Relaxed surfaces of ZrPt (Cmcm)

Miller indices refer to the conventional cell with roughly a = 3.4 Å, b = 10.4 Å, c = 4.3 Å. A slab's termination, or an adsorbate's site, needn't be the most stable one. Unless it was free, the lattice is the bulk crystal's, which may come from another functional.

A (010) slab (4 Pt and 4 Zr atoms), relaxed in r2SCAN:
8
Lattice="3.4414 0 0 0 4.2797 0 0 0 23.1333" pbc="T T F"
Zr 0 1.07 7.601
Pt 1.721 3.21 8.027
Pt 1.721 1.07 9.919
Zr 0 3.21 10.426
Zr 1.721 1.07 12.707
Pt 0 3.21 13.215
Pt 0 1.07 15.106
Zr 1.721 3.21 15.532

A (010) slab with F added as an adsorbate (1 F, 16 Pt and 16 Zr atoms), relaxed in r2SCAN with the first 16 atoms held:
33
Lattice="6.8829 4.2797 0 -6.8829 4.2797 0 0 0 23.1333" pbc="T T F"
Zr 0 1.07 6.351
Zr -3.441 5.35 6.351
Zr 0 5.35 6.351
Zr 3.441 5.35 6.351
Pt -5.162 3.21 6.777
Pt -1.721 3.21 6.777
Pt 1.721 3.21 6.777
Pt 5.162 3.21 6.777
Pt -1.721 1.07 8.669
Pt 1.721 1.07 8.669
Pt -1.721 5.35 8.669
Pt 1.721 5.35 8.669
Zr -3.441 3.21 9.176
Zr 0 3.21 9.176
Zr 3.441 3.21 9.176
Zr 0 7.489 9.176
Zr 1.708 1.082 11.466
Zr 1.708 5.338 11.466
Zr 5.175 5.338 11.466
Zr -1.708 5.361 11.466
Pt -3.441 3.21 11.875
Pt 0.021 3.21 11.991
Pt 3.441 3.21 11.963
Pt -0.021 7.489 11.991
Pt -3.441 5.278 13.713
Pt 3.441 5.421 13.713
Pt 0 1.07 13.906
Pt 0 5.35 13.906
Zr -1.683 3.21 14.245
Zr 1.683 7.489 14.245
Zr 1.806 3.21 14.446
Zr 5.077 3.21 14.446
F 3.441 3.21 15.883

A (010) slab with F added as an adsorbate (1 F, 16 Pt and 16 Zr atoms), relaxed in r2SCAN with the first 16 atoms held:
33
Lattice="6.8829 4.2797 0 -6.8829 4.2797 0 0 0 23.1333" pbc="T T F"
Zr 0 1.07 6.351
Zr -3.441 5.35 6.351
Zr 0 5.35 6.351
Zr 3.441 5.35 6.351
Pt -5.162 3.21 6.777
Pt -1.721 3.21 6.777
Pt 1.721 3.21 6.777
Pt 5.162 3.21 6.777
Pt -1.721 1.07 8.669
Pt 1.721 1.07 8.669
Pt -1.721 5.35 8.669
Pt 1.721 5.35 8.669
Zr -3.441 3.21 9.176
Zr 0 3.21 9.176
Zr 3.441 3.21 9.176
Zr 0 7.489 9.176
Zr -1.721 1.07 11.452
Zr 1.721 1.128 11.482
Zr -1.721 5.35 11.452
Zr 1.721 5.292 11.482
Pt -0.048 3.21 11.939
Pt 3.489 3.21 11.939
Pt -3.463 3.21 11.956
Pt 0.022 7.49 11.956
Pt -0.003 1.081 13.828
Pt -0.003 5.339 13.829
Pt 3.445 5.339 13.829
Pt -3.438 5.361 13.828
Zr -5.162 3.21 14.262
Zr -1.731 3.21 14.282
Zr -1.711 7.49 14.282
Zr 1.721 3.21 14.602
F 1.721 3.208 16.513
